Relaxed crystal structures

PbO2 (Pbca), relaxed in r2SCAN:
{"group": "Pbca", "cell": {"a": 5.721, "b": 10.237, "c": 6.023}, "sites": [["Pb", "8c", 0.1461, 0.131, 0.0941], ["O", "8c", 0.0343, 0.7407, 0.1361], ["O", "8c", 0.1661, 0.5156, 0.3393]]}

MnO2 (Pbca), relaxed in r2SCANh:
{"group": "Pbca", "cell": {"a": 4.982, "b": 8.731, "c": 5.224}, "sites": [["Mn", "8c", 0.1229, 0.1301, 0.1173], ["O", "8c", 0.0433, 0.7347, 0.1143], ["O", "8c", 0.1786, 0.5112, 0.3472]]}

PbO2 (Pbca), relaxed in r2SCAN:
{"group": "Pbca", "cell": {"a": 5.282, "b": 5.519, "c": 10.966}, "sites": [["Pb", "8c", 0.0072, 0.1767, 0.1302], ["O", "8c", 0.1644, 0.8436, 0.0515], ["O", "8c", 0.6717, -0.0038, 0.2057]]}

CrO2 (Pbca), relaxed in r2SCAN:
{"group": "Pbca", "cell": {"a": 5.071, "b": 8.869, "c": 5.237}, "sites": [["Cr", "8c", 0.1265, 0.1294, 0.1107], ["O", "8c", 0.0328, 0.7311, 0.1085], ["O", "8c", 0.1809, 0.5111, 0.3514]]}

PoO2 (Pbca), relaxed in r2SCAN:
{"group": "Pbca", "cell": {"a": 11.535, "b": 5.671, "c": 5.445}, "sites": [["Po", "8c", 0.8829, 0.0615, 0.2621], ["O", "8c", 0.7899, 0.3483, 0.1096], ["O", "8c", 1.0014, 0.7346, 0.5214]]}
